Relaxed structures from a DFT study of Al(CH3CH(CH2)CH3)2(N(CH3)2) adsorbed on Al/Sc-terminated Al3Sc(111)

They can include metastable forms and reference structures, such as a clean host or a free molecule. Learned potentials proposed many of the starting structures, and made any amorphous part.

A slab (Al85C10H24NSc28), relaxed in rev-vdW-DF2 with the first 56 atoms held:
148
Lattice="15.3199 0 0 -7.66 13.2674 0 0 0 25" pbc="T T F"
Sc 0 0 6
Al 7.66 0 6
Al 2.736 0.948 6
Al 10.396 0.948 6
Sc 5.471 1.895 6
Al 13.131 1.895 6
Al 0.547 2.843 6
Al 8.207 2.843 6
Al 3.283 3.791 6
Sc 10.943 3.791 6
Al -1.641 4.738 6
Al 6.019 4.738 6
Sc 1.094 5.686 6
Al 8.754 5.686 6
Al -3.83 6.634 6
Al 3.83 6.634 6
Al -1.094 7.581 6
Sc 6.566 7.581 6
Al 1.641 8.529 6
Al 9.301 8.529 6
Sc -3.283 9.477 6
Al 4.377 9.477 6
Al -0.547 10.424 6
Al 7.113 10.424 6
Al -5.471 11.372 6
Sc 2.189 11.372 6
Al -2.736 12.32 6
Al 4.924 12.32 6
Al 6.019 0.316 8.364
Al 13.678 0.316 8.364
Al 1.094 1.264 8.364
Sc 8.754 1.264 8.364
Al 3.83 2.211 8.364
Al 11.49 2.211 8.364
Sc -1.094 3.159 8.364
Al 6.566 3.159 8.364
Al 1.641 4.107 8.364
Al 9.301 4.107 8.364
Sc 4.377 5.054 8.364
Al 12.037 5.054 8.364
Al -0.547 6.002 8.364
Al 7.113 6.002 8.364
Al 2.189 6.95 8.364
Sc 9.848 6.95 8.364
Al -2.736 7.897 8.364
Al 4.924 7.897 8.364
Sc 0 8.845 8.364
Al 7.66 8.845 8.364
Al -4.924 9.793 8.364
Al 2.736 9.793 8.364
Al -2.189 10.74 8.364
Sc 5.471 10.74 8.364
Al 0.547 11.688 8.364
Al 8.207 11.688 8.364
Sc -4.377 12.636 8.364
Al 3.283 12.636 8.364
Sc 12.045 0.629 10.713
Sc 2.188 2.529 10.718
Sc 7.654 4.427 10.7
Sc -2.179 6.323 10.714
Sc 3.286 8.216 10.724
Sc 8.758 10.11 10.72
Sc -1.089 12.005 10.716
Al 4.364 0.619 10.794
Al -0.554 1.611 10.777
Al 7.137 1.577 10.785
Al 9.842 2.529 10.842
Al 4.915 3.485 10.78
Al 12.587 3.477 10.824
Al -0.021 4.396 10.782
Al 2.779 5.363 10.786
Al 10.397 5.371 10.825
Al 5.453 6.305 10.767
Al 0.545 7.294 10.777
Al 8.242 7.265 10.763
Al -4.397 8.19 10.776
Al -1.602 9.159 10.777
Al 6.012 9.188 10.777
Al 1.079 10.084 10.778
Al 3.87 11.047 10.779
Al -3.836 11.087 10.776
Al 6.551 11.979 10.78
Al -5.977 12.947 10.784
Al 1.637 12.98 10.769
Al 5.992 4.757 13.147
Sc 1.107 5.69 13.069
Sc 6.575 7.579 13.074
Sc -3.275 9.483 13.065
Sc 2.196 11.362 13.065
Sc -7.647 13.263 13.069
Al 7.696 0.011 13.202
Al 10.364 0.904 13.165
Sc 5.481 1.9 13.154
Al 13.199 1.9 13.195
Al 8.213 2.858 13.228
Al -1.583 4.717 13.202
Al 8.761 5.705 13.195
Al -3.846 6.686 13.168
Al 9.316 8.512 13.229
Al -2.755 12.309 13.222
Al 2.743 0.933 13.253
Al 0.551 2.847 13.263
Al 3.295 3.813 13.26
Al 3.842 6.618 13.265
Al -1.073 7.598 13.262
Al 1.63 8.533 13.262
Al 4.4 9.487 13.273
Al -0.535 10.409 13.265
Al 7.102 10.428 13.255
Al -5.453 11.39 13.264
Al 4.938 12.303 13.265
Sc 10.943 3.792 13.403
H 5.954 2.753 15.296
H 7.099 6.934 15.273
H 5.376 1.038 15.6
H 7.831 1.08 15.747
N 10.863 3.806 15.691
Al 8.932 4.165 15.763
H 10.584 1.7 15.921
H 11.48 5.837 15.926
C 5.884 1.922 16.036
H 12.278 2.246 16.068
H 9.434 6.714 16.105
H -2.551 4.634 16.187
C 11.228 2.509 16.298
C 11.693 4.842 16.34
H 5.976 5.038 16.369
C 7.297 6.783 16.371
C 8.637 6.042 16.472
C 7.273 1.572 16.571
H 8.177 8.771 16.574
H 5.226 2.307 16.834
H 5.178 6.555 16.839
C 6.115 5.983 16.917
H 6.419 8.726 16.873
C 8.03 2.836 16.994
C 7.362 8.172 17.01
H 11.126 2.542 17.401
H 11.508 4.876 17.433
H -1.049 12.91 17.369
H 7.363 3.454 17.625
H 8.853 5.896 17.555
C 7.149 0.545 17.702
H 8.863 2.542 17.662
H 6.279 5.737 17.98
H 8.143 0.236 18.06
H 7.552 8.082 18.093
H 6.601 0.973 18.558

A slab (Al85C10H24NSc28), relaxed in rev-vdW-DF2 with the first 56 atoms held:
148
Lattice="15.3199 0 0 -7.66 13.2674 0 0 0 25" pbc="T T F"
Sc 0 0 6
Al 7.66 0 6
Al 2.736 0.948 6
Al 10.396 0.948 6
Sc 5.471 1.895 6
Al 13.131 1.895 6
Al 0.547 2.843 6
Al 8.207 2.843 6
Al 3.283 3.791 6
Sc 10.943 3.791 6
Al -1.641 4.738 6
Al 6.019 4.738 6
Sc 1.094 5.686 6
Al 8.754 5.686 6
Al -3.83 6.634 6
Al 3.83 6.634 6
Al -1.094 7.581 6
Sc 6.566 7.581 6
Al 1.641 8.529 6
Al 9.301 8.529 6
Sc -3.283 9.477 6
Al 4.377 9.477 6
Al -0.547 10.424 6
Al 7.113 10.424 6
Al -5.471 11.372 6
Sc 2.189 11.372 6
Al -2.736 12.32 6
Al 4.924 12.32 6
Al 6.019 0.316 8.364
Al 13.678 0.316 8.364
Al 1.094 1.264 8.364
Sc 8.754 1.264 8.364
Al 3.83 2.211 8.364
Al 11.49 2.211 8.364
Sc -1.094 3.159 8.364
Al 6.566 3.159 8.364
Al 1.641 4.107 8.364
Al 9.301 4.107 8.364
Sc 4.377 5.054 8.364
Al 12.037 5.054 8.364
Al -0.547 6.002 8.364
Al 7.113 6.002 8.364
Al 2.189 6.95 8.364
Sc 9.848 6.95 8.364
Al -2.736 7.897 8.364
Al 4.924 7.897 8.364
Sc 0 8.845 8.364
Al 7.66 8.845 8.364
Al -4.924 9.793 8.364
Al 2.736 9.793 8.364
Al -2.189 10.74 8.364
Sc 5.471 10.74 8.364
Al 0.547 11.688 8.364
Al 8.207 11.688 8.364
Sc -4.377 12.636 8.364
Al 3.283 12.636 8.364
Sc 12.04 0.628 10.718
Sc 2.189 2.535 10.727
Sc 7.672 4.429 10.737
Al -4.392 8.218 10.734
Sc 3.283 8.214 10.726
Sc 8.759 10.118 10.711
Sc -1.095 12.007 10.722
Al 4.361 0.62 10.774
Al -0.556 1.613 10.777
Al 7.15 1.574 10.774
Al 9.839 2.505 10.773
Al 4.918 3.508 10.774
Al 12.591 3.48 10.787
Al -0.03 4.402 10.779
Al 2.776 5.366 10.782
Al 10.385 5.391 10.807
Sc -2.212 6.332 10.797
Al 5.469 6.31 10.787
Al 0.534 7.293 10.77
Al 8.229 7.274 10.769
Al -1.607 9.161 10.761
Al 6.014 9.181 10.793
Al 1.075 10.088 10.78
Al 3.869 11.045 10.78
Al -3.836 11.106 10.753
Al 6.545 11.975 10.783
Al -5.985 12.957 10.775
Al 1.632 12.974 10.77
Sc -3.265 9.507 13.014
Sc 5.469 1.892 13.063
Sc 1.1 5.689 13.064
Sc 6.587 7.574 13.146
Al 9.36 8.512 13.097
Sc 2.198 11.365 13.065
Sc -7.646 13.262 13.066
Al 10.349 0.907 13.17
Al 13.191 1.876 13.192
Al 8.193 2.782 13.212
Sc 10.934 3.748 13.176
Al -1.62 4.661 13.194
Al 6.001 4.726 13.213
Al 8.809 5.67 13.198
Al 3.833 6.609 13.239
Al -1.035 7.671 13.217
Al 7.112 10.431 13.249
Al -5.449 11.398 13.235
Al 7.67 0.006 13.262
Al 2.746 0.932 13.256
Al 0.543 2.844 13.276
Al 3.299 3.813 13.267
Al 1.637 8.537 13.265
Al 4.402 9.497 13.258
Al -0.535 10.432 13.259
Al -2.752 12.331 13.261
Al 4.94 12.3 13.268
Al -3.76 6.678 13.601
H 11.142 2.771 15.137
H 7.642 7.512 15.284
N -3.837 6.699 15.647
H 5.86 7.303 15.643
Al 10.067 5.3 15.662
H 6.956 5.118 15.85
H 10.054 8.277 15.838
H -2.121 5.447 15.852
H 9.052 1.453 16.004
C 11.029 3.534 15.958
H -3.558 8.797 15.959
C 6.886 7.246 16.058
H 12.075 3.766 16.22
H -1.829 7.17 16.181
C -4.275 7.991 16.216
C -2.56 6.349 16.302
H 8.328 2.986 16.528
H 11.454 0.852 16.631
C 7.182 5.864 16.641
C 9.022 2.185 16.828
H 6.966 8.036 16.825
C 8.666 5.736 17.037
C 10.427 2.709 17.127
H -4.326 7.931 17.318
H -2.705 6.174 17.384
C 11.356 1.542 17.487
H 5.181 5.663 17.503
H 8.966 6.652 17.581
H 8.595 1.678 17.707
H 12.364 1.898 17.748
H 8.763 4.921 17.777
C 6.236 5.578 17.811
H 10.367 3.373 18.011
H 6.394 4.562 18.203
H 10.964 0.966 18.34
H 6.41 6.29 18.634

A slab (Al85C10H24NSc28), relaxed in rev-vdW-DF2 with the first 56 atoms held:
148
Lattice="15.3199 0 0 -7.66 13.2674 0 0 0 25" pbc="T T F"
Sc 0 0 6
Al 7.66 0 6
Al 2.736 0.948 6
Al 10.396 0.948 6
Sc 5.471 1.895 6
Al 13.131 1.895 6
Al 0.547 2.843 6
Al 8.207 2.843 6
Al 3.283 3.791 6
Sc 10.943 3.791 6
Al -1.641 4.738 6
Al 6.019 4.738 6
Sc 1.094 5.686 6
Al 8.754 5.686 6
Al -3.83 6.634 6
Al 3.83 6.634 6
Al -1.094 7.581 6
Sc 6.566 7.581 6
Al 1.641 8.529 6
Al 9.301 8.529 6
Sc -3.283 9.477 6
Al 4.377 9.477 6
Al -0.547 10.424 6
Al 7.113 10.424 6
Al -5.471 11.372 6
Sc 2.189 11.372 6
Al -2.736 12.32 6
Al 4.924 12.32 6
Al 6.019 0.316 8.364
Al 13.678 0.316 8.364
Al 1.094 1.264 8.364
Sc 8.754 1.264 8.364
Al 3.83 2.211 8.364
Al 11.49 2.211 8.364
Sc -1.094 3.159 8.364
Al 6.566 3.159 8.364
Al 1.641 4.107 8.364
Al 9.301 4.107 8.364
Sc 4.377 5.054 8.364
Al 12.037 5.054 8.364
Al -0.547 6.002 8.364
Al 7.113 6.002 8.364
Al 2.189 6.95 8.364
Sc 9.848 6.95 8.364
Al -2.736 7.897 8.364
Al 4.924 7.897 8.364
Sc 0 8.845 8.364
Al 7.66 8.845 8.364
Al -4.924 9.793 8.364
Al 2.736 9.793 8.364
Al -2.189 10.74 8.364
Sc 5.471 10.74 8.364
Al 0.547 11.688 8.364
Al 8.207 11.688 8.364
Sc -4.377 12.636 8.364
Al 3.283 12.636 8.364
Sc 12.039 0.635 10.716
Sc 2.186 2.531 10.714
Sc 7.663 4.419 10.708
Sc -2.192 6.322 10.721
Sc 3.278 8.22 10.713
Sc 8.758 10.118 10.716
Sc -1.092 12.004 10.723
Al 4.365 0.616 10.794
Al -0.559 1.61 10.778
Al 7.13 1.572 10.783
Al 9.839 2.51 10.769
Al 4.919 3.492 10.78
Al 12.612 3.472 10.78
Al -0.027 4.402 10.777
Al 2.764 5.37 10.765
Al 10.387 5.4 10.771
Al 5.47 6.31 10.846
Al 0.531 7.297 10.772
Al 8.211 7.267 10.823
Al -4.402 8.189 10.778
Al -1.609 9.158 10.778
Al 6.022 9.161 10.818
Al 1.071 10.09 10.778
Al -3.835 11.092 10.777
Al 3.864 11.057 10.774
Al 6.542 11.98 10.783
Al -5.981 12.952 10.782
Al 1.63 12.99 10.781
Sc 0.001 0.014 13.069
Sc 10.947 3.793 13.094
Sc 1.081 5.691 13.058
Sc -3.277 9.483 13.067
Sc 2.181 11.382 13.064
Al 2.73 0.928 13.23
Al 10.375 0.951 13.24
Sc 5.475 1.901 13.151
Al 13.148 1.919 13.249
Al 8.223 2.813 13.155
Al 3.28 3.829 13.177
Al 6.023 4.753 13.228
Al 8.775 5.698 13.2
Al 3.78 6.595 13.168
Al 11.472 6.644 13.241
Al 9.348 8.514 13.172
Al 4.367 9.556 13.173
Al 7.086 10.482 13.207
Al 7.673 0.018 13.27
Al 0.529 2.855 13.263
Al -1.634 4.723 13.25
Al -1.086 7.603 13.264
Al 1.622 8.54 13.261
Al -0.542 10.407 13.258
Al -5.462 11.395 13.267
Al -2.75 12.324 13.257
Al 4.923 12.327 13.268
Sc 6.552 7.591 13.398
H 6.155 2.631 15.404
H 10.918 4.324 15.434
H 3.944 3.861 15.576
H 4.726 1.53 15.68
H 8.637 3.251 15.745
N 6.494 7.573 15.694
Al 6.761 5.637 15.836
H 4.367 7.478 15.873
H 9.348 5.912 16.002
H 8.562 8.047 15.95
C 5.346 2.341 16.112
H 5.058 9.111 16.064
H 7.452 9.429 16.144
H 10.977 2.699 16.229
C 10.624 3.736 16.335
C 5.221 8.039 16.281
C 7.578 8.347 16.336
C 4.491 3.55 16.493
C 8.614 5.284 16.54
C 9.114 3.824 16.571
H 5.864 1.907 16.983
C 5.323 4.753 16.95
H 2.805 2.313 17.14
H 11.183 4.212 17.159
H 4.622 5.553 17.252
H 5.219 7.915 17.383
H 7.579 8.198 17.435
C 3.428 3.141 17.517
H 8.611 5.684 17.576
H 9.051 2.051 17.848
H 2.764 3.987 17.751
C 8.749 3.11 17.874
H 5.863 4.477 17.88
H 7.668 3.15 18.066
H 3.899 2.812 18.457
H 9.257 3.588 18.728

A slab (Al85C10H24NSc28), relaxed in rev-vdW-DF2 with the first 56 atoms held:
148
Lattice="15.3199 0 0 -7.66 13.2674 0 0 0 25" pbc="T T F"
Sc 0 0 6
Al 7.66 0 6
Al 2.736 0.948 6
Al 10.396 0.948 6
Sc 5.471 1.895 6
Al 13.131 1.895 6
Al 0.547 2.843 6
Al 8.207 2.843 6
Al 3.283 3.791 6
Sc 10.943 3.791 6
Al -1.641 4.738 6
Al 6.019 4.738 6
Sc 1.094 5.686 6
Al 8.754 5.686 6
Al -3.83 6.634 6
Al 3.83 6.634 6
Al -1.094 7.581 6
Sc 6.566 7.581 6
Al 1.641 8.529 6
Al 9.301 8.529 6
Sc -3.283 9.477 6
Al 4.377 9.477 6
Al -0.547 10.424 6
Al 7.113 10.424 6
Al -5.471 11.372 6
Sc 2.189 11.372 6
Al -2.736 12.32 6
Al 4.924 12.32 6
Al 6.019 0.316 8.364
Al 13.678 0.316 8.364
Al 1.094 1.264 8.364
Sc 8.754 1.264 8.364
Al 3.83 2.211 8.364
Al 11.49 2.211 8.364
Sc -1.094 3.159 8.364
Al 6.566 3.159 8.364
Al 1.641 4.107 8.364
Al 9.301 4.107 8.364
Sc 4.377 5.054 8.364
Al 12.037 5.054 8.364
Al -0.547 6.002 8.364
Al 7.113 6.002 8.364
Al 2.189 6.95 8.364
Sc 9.848 6.95 8.364
Al -2.736 7.897 8.364
Al 4.924 7.897 8.364
Sc 0 8.845 8.364
Al 7.66 8.845 8.364
Al -4.924 9.793 8.364
Al 2.736 9.793 8.364
Al -2.189 10.74 8.364
Sc 5.471 10.74 8.364
Al 0.547 11.688 8.364
Al 8.207 11.688 8.364
Sc -4.377 12.636 8.364
Al 3.283 12.636 8.364
Sc 12.035 0.633 10.72
Sc 2.188 2.532 10.723
Sc 7.663 4.426 10.719
Sc -2.187 6.32 10.721
Sc 3.274 8.216 10.714
Al -3.829 11.08 10.743
Sc -1.094 12.011 10.722
Al 4.349 0.606 10.787
Al -0.552 1.602 10.79
Al 7.146 1.577 10.779
Al 9.829 2.51 10.777
Al 4.913 3.507 10.775
Al 12.617 3.471 10.781
Al -0.023 4.398 10.78
Al 2.766 5.365 10.776
Al 10.386 5.404 10.777
Al 5.455 6.313 10.785
Al 0.534 7.295 10.773
Al 8.213 7.253 10.788
Al -4.378 8.185 10.752
Al -1.596 9.16 10.759
Al 6.017 9.178 10.813
Al 1.069 10.091 10.775
Sc 8.771 10.081 10.793
Al 3.862 11.053 10.775
Al 6.555 11.992 10.776
Al -6.005 12.953 10.771
Al 1.629 12.985 10.771
Sc -3.265 9.495 13.02
Sc 5.47 1.9 13.066
Sc 10.937 3.802 13.064
Sc 1.082 5.686 13.064
Al -5.395 11.442 13.101
Sc 2.172 11.386 13.058
Sc 7.658 13.264 13.145
Al 13.13 1.927 13.237
Al 5.972 4.71 13.193
Al 8.758 5.729 13.19
Al 3.788 6.595 13.183
Al -3.825 6.664 13.207
Al -1.082 7.613 13.25
Sc 6.52 7.586 13.192
Al 4.326 9.513 13.212
Al 7.04 10.403 13.204
Al 4.906 12.298 13.21
Al 7.671 0.032 13.262
Al 2.746 0.947 13.269
Al 10.377 0.963 13.262
Al 8.209 2.841 13.263
Al 0.526 2.85 13.257
Al 3.288 3.808 13.268
Al -1.646 4.727 13.258
Al 1.605 8.543 13.251
Al -0.545 10.416 13.256
Al -2.736 12.338 13.255
Al 9.345 8.483 13.608
H 5.842 6.866 15.154
H 8.067 12.321 15.283
N 9.303 8.728 15.65
H 14.748 0.541 15.697
Al 7.365 9.167 15.662
H -5.461 10.789 15.761
H 9.171 6.618 15.948
H 3.567 7.99 15.889
H -4.097 9.639 15.907
H 5.652 11.819 15.892
C 6.377 7.418 15.976
C 7.51 12.86 16.084
C -5.161 9.813 16.169
H 7.137 6.686 16.299
H 10.778 7.311 16.251
C 9.693 7.492 16.361
H 4.455 9.428 16.439
H 4.303 5.643 16.602
C 4.134 8.416 16.736
C 6.428 11.956 16.674
H -7.048 13.129 16.836
C 5.31 7.511 17.1
C 6.996 10.577 17.051
H -5.225 9.867 17.271
H 9.461 7.573 17.439
C 4.802 6.111 17.469
H 13.001 0.366 17.568
H 3.435 8.517 17.581
H 6.285 10.084 17.74
H 7.915 10.726 17.651
H 5.629 5.452 17.775
C 5.755 12.655 17.86
H 5.804 7.934 17.995
H 4.073 6.154 18.294
H 4.932 12.043 18.258
H 6.478 12.819 18.676
